Relaxed surfaces of SBi2F4 (R3m)

Miller indices refer to the conventional cell with roughly a = 4.1 Å, c = 21.8 Å. A slab's termination, or an adsorbate's site, needn't be the most stable one. Unless it was free, the lattice is the bulk crystal's, which may come from another functional.

A (11-20) slab (12 Bi, 24 F and 6 S atoms), relaxed in r2SCAN+rVV10 with the first 14 atoms held:
42
Lattice="7.0406 0 0 2.3469 7.5463 0 0 0 24.6223" pbc="T T F"
S 7.041 0.041 11.295
Bi 2.347 1.652 11.295
F 4.694 2.112 11.295
F 7.041 3.159 11.295
F 2.347 4.439 11.295
F 4.694 5.308 11.295
Bi 7.041 5.271 11.295
S 3.52 0.041 13.327
Bi 5.867 1.652 13.327
F 1.173 2.112 13.327
F 3.52 3.159 13.327
F 5.867 4.439 13.327
Bi 3.52 5.271 13.327
F 8.214 5.308 13.327
F 4.623 1.521 6.967
F 6.955 3.091 6.959
F 4.83 5.278 7.044
F 2.246 4.293 7.227
Bi 7.083 5.12 7.372
Bi 2.516 1.797 7.481
S 2.526 7.429 7.469
F 3.622 2.999 8.947
Bi 3.565 5.464 8.907
Bi 5.934 1.474 9.128
F 6.035 4.379 9.117
F 1.171 2.316 9.186
F 8.237 5.385 9.241
S 5.759 7.536 9.256
F 4.691 2.316 15.437
F 4.717 5.385 15.382
S 9.279 7.536 15.366
Bi 2.414 1.474 15.494
F 2.515 4.379 15.505
F 7.143 2.999 15.675
Bi 7.086 5.464 15.716
Bi 6.036 1.797 17.141
S 6.047 7.429 17.154
Bi 3.563 5.12 17.25
F 5.766 4.293 17.396
F 8.35 5.278 17.578
F 1.103 1.521 17.655
F 3.435 3.091 17.663

A (0001) slab (4 Bi, 8 F and 2 S atoms), relaxed in r2SCAN+rVV10 with the first 6 atoms held:
14
Lattice="4.0649 0 0 -2.0325 3.5203 0 0 0 27.2733" pbc="T T F"
F 0 2.347 11.628
Bi 0 0 12.46
F 2.032 1.173 12.497
S 0 2.347 14.776
Bi 2.032 1.173 16.387
F 0 0 16.847
S 0 0 7.149
Bi 0 2.347 8.592
F 2.032 1.173 9.216
F 0 0 10.434
F 0 2.347 18.296
F 2.032 1.173 19.871
Bi 0 2.347 20.365
F 0 0 21.012

A (10-17) slab (20 Bi, 40 F and 10 S atoms), relaxed in r2SCAN+rVV10 with the first 18 atoms held:
70
Lattice="8.1298 0 0 -2.0325 11.1543 0 0 0 26.3682" pbc="T T F"
F 0 3.157 11.144
F 4.065 3.157 11.144
Bi 0 8.751 11.993
Bi 4.065 8.751 11.993
Bi 0 4.574 13.07
Bi 4.065 4.574 13.07
F 2.032 9.052 13.4
F 6.097 9.052 13.4
S 2.032 2.62 13.463
S 6.097 2.62 13.463
F 2.032 5.75 13.525
F 6.097 5.75 13.525
F 0 7.322 13.549
F 4.065 7.322 13.549
F 0 10.504 13.553
F 4.065 10.504 13.553
Bi 0 0.189 14.375
Bi 4.065 0.189 14.375
F 1.615 5.585 7.242
F 6.595 5.738 7.22
Bi -0.022 4.167 7.375
F 1.953 0.435 8.451
F 6.199 0.506 8.482
F 1.331 3.084 8.633
F 6.593 3.296 8.62
Bi 6.192 10.189 8.574
Bi 2.093 10.935 8.565
F 4.056 5.146 8.681
F 4.036 1.886 8.843
S 4.115 8.439 8.862
S -0.154 8.38 8.988
F 0.034 5.268 9.227
Bi 2.337 6.232 9.438
Bi 5.925 6.349 9.408
Bi 2.03 2.143 10.738
Bi 6.091 2.262 10.724
F 2.056 4.592 10.892
F 6.089 4.599 10.987
F 4.028 6.316 11.026
S 6.1 11.131 10.974
S 2.041 11.026 11.068
F 1.876 7.614 11.295
F 6.194 7.589 11.362
Bi 1.94 7.146 15.517
Bi 6.127 7.187 15.526
F 6.097 0.351 15.725
S 0.012 5.143 15.723
F 1.983 0.322 15.821
F -0.005 1.912 15.764
F 4.015 1.861 15.814
F 4.052 8.534 15.77
S 4.038 5.248 15.877
F -0.022 8.329 16.018
F 1.985 10.001 16.05
F 6.114 9.958 16.008
Bi 6.06 2.653 17.138
Bi 1.855 2.913 17.084
Bi 3.987 9.656 17.7
Bi -0.043 10.179 17.74
F -0.033 2.737 18.136
F 3.987 3.057 18.08
S 2.26 7.551 18.135
S 5.845 7.581 18.148
F 2.089 1.138 18.313
F 5.929 1.059 18.412
F 6.101 4.44 18.398
F 1.927 4.519 18.47
Bi 4.087 5.62 18.548
F 6.157 10.53 18.67
F 1.894 10.402 18.754
